Relaxed structures: P4/mmm TaRu(101) on Pnma NiSi(001)

6 cells of TaRu(101) on 5 of NiSi(001), with [010] along [1-10]; the film is strained by +2.3% and +0.2% in the plane and −1.2% along its normal. The learned potential PET-MAD placed the film on the substrate, for up to three pairs of terminations. DFT then relaxed up to 6 Å on each side of the interface, with the rest of the substrate held and the rest of the film rigid, and the same atoms of each slab alone.

The interface (50 Ni, 36 Ru, 50 Si and 36 Ta atoms), relaxed in r2SCAN+rVV10:
172
Lattice="3.3285 5.109 0 -13.314 5.109 0 0 0 40.32" pbc="T T F"
Si -0.831 0.936 7.399
Si -10.816 6.045 7.399
Si -7.488 6.045 7.399
Si -4.159 6.045 7.399
Si -0.831 6.045 7.399
Ni -5.825 2.421 7.816
Ni -2.497 2.422 7.816
Ni 0.832 2.422 7.816
Ni -9.154 7.531 7.816
Ni -5.825 7.53 7.816
Ni -12.481 5.022 8.478
Ni -9.153 5.022 8.478
Ni -5.824 5.022 8.478
Ni -2.496 5.022 8.478
Ni 0.833 5.022 8.478
Si -7.489 3.463 8.953
Si -4.161 3.463 8.953
Si -0.832 3.463 8.953
Si -10.818 8.572 8.953
Si -7.489 8.572 8.953
Si -2.496 1.612 9.971
Si 0.832 1.612 9.971
Si -9.153 6.721 9.971
Si -5.825 6.721 9.971
Si -2.496 6.721 9.971
Ni -10.818 5.133 10.526
Ni -7.489 5.133 10.526
Ni -4.161 5.133 10.526
Ni -0.833 5.133 10.526
Ni 2.496 5.133 10.526
Ni -4.161 2.599 11.186
Ni -0.832 2.599 11.186
Ni -10.818 7.708 11.186
Ni -7.489 7.708 11.186
Ni -4.161 7.708 11.186
Si -9.153 4.193 11.783
Si -5.824 4.193 11.783
Si -2.496 4.193 11.783
Si 0.833 4.193 11.783
Si -9.153 9.302 11.783
Si -0.832 0.914 12.698
Si -10.818 6.023 12.698
Si -7.489 6.023 12.698
Si -4.161 6.023 12.698
Si -0.832 6.023 12.698
Ni -5.825 2.513 13.286
Ni -2.496 2.513 13.286
Ni 0.832 2.513 13.286
Ni -9.153 7.622 13.286
Ni -5.825 7.622 13.286
Ni -12.482 5.068 13.969
Ni -9.153 5.068 13.969
Ni -5.825 5.068 13.969
Ni -2.496 5.068 13.969
Ni 0.832 5.068 13.969
Si -7.489 3.469 14.557
Si -4.161 3.469 14.557
Si -0.832 3.469 14.557
Si -10.818 8.578 14.557
Si -7.489 8.578 14.557
Si -2.525 1.616 15.468
Si 0.809 1.628 15.487
Si -2.513 6.726 15.494
Si -9.141 6.758 15.494
Si -5.781 6.769 15.475
Ni -7.419 5.161 15.999
Ni -4.176 5.128 16.132
Ni -0.869 5.101 16.084
Ni 2.453 5.122 16.098
Ni -10.833 5.185 16.09
Ni -4.159 2.535 16.745
Ni -0.886 2.537 16.731
Ni -7.441 7.836 16.681
Ni -10.823 7.684 16.756
Ni -4.141 7.675 16.798
Si -9.089 4.256 17.314
Si -2.538 4.096 17.408
Si 0.797 4.09 17.352
Si -5.832 4.173 17.412
Si -9.176 9.336 17.366
Si -7.445 6.14 18.031
Si -0.767 5.818 18.296
Si -1.076 0.969 18.361
Si -10.794 6.055 18.374
Si -4.266 6.094 18.454
Ni -5.654 2.316 18.749
Ni 0.709 2.347 18.791
Ni -8.864 7.685 18.85
Ni -5.845 7.783 18.985
Ni -2.969 2.489 19.135
Ni -8.888 5.226 19.447
Ni -2.482 5.007 19.521
Ni 0.865 4.807 19.603
Ni -12.762 5.003 19.556
Ni -6.227 5.39 19.611
Si -10.77 8.188 19.833
Si -4.585 3.966 19.858
Si -7.423 9.142 19.912
Si -1.038 3.231 20.027
Si -7.174 3.305 20.044
Ta -1.585 6.931 21.512
Ta 0.747 1.938 21.552
Ta -7.149 6.905 21.553
Ta -8.841 4.346 21.809
Ru -9.819 6.984 21.838
Ru -2.109 1.909 21.883
Ta -3.142 4.352 21.91
Ta 2.328 4.618 21.872
Ru -5.925 4.401 21.967
Ru -11.642 4.5 21.997
Ru -0.491 4.534 21.957
Ru -4.376 6.962 21.958
Ru -4.119 3.116 23.942
Ru 1.509 3.187 23.892
Ru -7.947 5.683 23.88
Ru -2.406 5.732 23.938
Ru -6.35 8.221 23.895
Ru -0.15 0.692 23.964
Ta -10.659 5.686 24.049
Ta -6.819 3.051 24.1
Ta -1.192 3.143 24.125
Ta -5.155 5.628 24.137
Ta 0.422 5.732 24.135
Ta -9.019 8.181 24.061
Ta -2.808 4.139 26.176
Ta -8.352 4.166 26.172
Ta -12.198 6.722 26.168
Ta -6.689 6.721 26.18
Ta -1.138 6.694 26.197
Ta -10.54 9.284 26.169
Ru -1.617 1.567 26.421
Ru -5.539 4.118 26.412
Ru 0.059 4.117 26.408
Ru -9.402 6.672 26.394
Ru -3.877 6.667 26.408
Ru -7.745 9.231 26.393
Ta -6.317 2.822 28.493
Ru -3.542 2.822 28.493
Ta -0.77 2.822 28.493
Ru -12.973 5.377 28.493
Ta -10.2 5.377 28.493
Ru -7.426 5.377 28.493
Ta -4.653 5.377 28.493
Ru -1.878 5.377 28.493
Ta 0.895 5.377 28.493
Ru -11.309 7.931 28.493
Ta -8.536 7.932 28.493
Ru -5.761 7.931 28.493
Ru -1.539 1.505 30.726
Ru -5.422 4.059 30.726
Ru 0.126 4.059 30.726
Ru -9.305 6.614 30.726
Ru -3.758 6.614 30.726
Ru -7.641 9.168 30.726
Ta -8.204 4.068 30.764
Ta -2.657 4.068 30.764
Ta -12.088 6.622 30.764
Ta -6.54 6.622 30.764
Ta -0.993 6.622 30.764
Ta -10.423 9.177 30.764
Ru -3.478 2.778 32.774
Ru -12.908 5.332 32.774
Ru -7.361 5.332 32.774
Ru -1.813 5.332 32.774
Ru -11.244 7.887 32.774
Ru -5.697 7.887 32.774
Ta -6.255 2.8 32.957
Ta -0.708 2.8 32.957
Ta -10.138 5.354 32.957
Ta -4.591 5.354 32.957
Ta 0.957 5.354 32.957
Ta -8.474 7.909 32.957

The strained slab of P4/mmm TaRu(101) alone (36 Ru and 36 Ta atoms), relaxed in r2SCAN+rVV10:
72
Lattice="3.3285 5.109 0 -13.314 5.109 0 0 0 25.6" pbc="T T F"
Ta 0.687 1.839 7.223
Ta -8.744 4.393 7.223
Ta -3.196 4.393 7.223
Ta 2.351 4.393 7.223
Ta -7.079 6.948 7.223
Ta -1.532 6.948 7.223
Ru -2.123 1.859 7.417
Ru -6.006 4.413 7.417
Ru -0.458 4.413 7.417
Ru -9.889 6.968 7.417
Ru -4.342 6.968 7.417
Ru -8.225 9.522 7.417
Ru -0.186 0.592 9.353
Ru -4.07 3.146 9.353
Ru 1.478 3.146 9.353
Ru -7.953 5.701 9.353
Ru -2.405 5.701 9.353
Ru -6.289 8.255 9.353
Ta -6.781 3.098 9.482
Ta -1.234 3.097 9.482
Ta -10.664 5.652 9.482
Ta -5.117 5.652 9.482
Ta 0.431 5.652 9.482
Ta -9 8.206 9.482
Ta -8.324 4.133 11.637
Ta -2.776 4.133 11.637
Ta -12.207 6.687 11.637
Ta -6.66 6.687 11.636
Ta -1.112 6.688 11.637
Ta -10.543 9.242 11.637
Ru -1.625 1.547 11.831
Ru -5.508 4.101 11.83
Ru 0.039 4.101 11.83
Ru -9.391 6.656 11.831
Ru -3.844 6.656 11.831
Ru -7.727 9.21 11.831
Ta -6.297 2.8 13.931
Ru -3.523 2.8 13.931
Ta -0.75 2.8 13.931
Ru -12.953 5.354 13.931
Ta -10.181 5.354 13.931
Ru -7.406 5.354 13.931
Ta -4.633 5.354 13.931
Ru -1.858 5.354 13.931
Ta 0.914 5.354 13.931
Ru -11.289 7.909 13.931
Ta -8.516 7.909 13.931
Ru -5.742 7.909 13.931
Ru -1.519 1.482 16.164
Ta -8.185 4.045 16.201
Ru -5.402 4.037 16.164
Ta -2.637 4.045 16.201
Ru 0.145 4.037 16.164
Ta -12.068 6.6 16.201
Ru -9.285 6.591 16.164
Ta -6.52 6.6 16.201
Ru -3.738 6.591 16.164
Ta -0.973 6.6 16.201
Ru -7.621 9.146 16.164
Ta -10.404 9.154 16.201
Ru -3.458 2.755 18.211
Ru -12.889 5.31 18.211
Ru -7.341 5.309 18.211
Ru -1.794 5.309 18.211
Ru -11.224 7.864 18.211
Ru -5.677 7.864 18.211
Ta -6.235 2.777 18.394
Ta -0.688 2.777 18.394
Ta -10.119 5.332 18.394
Ta -4.571 5.332 18.394
Ta 0.977 5.332 18.394
Ta -8.454 7.886 18.394
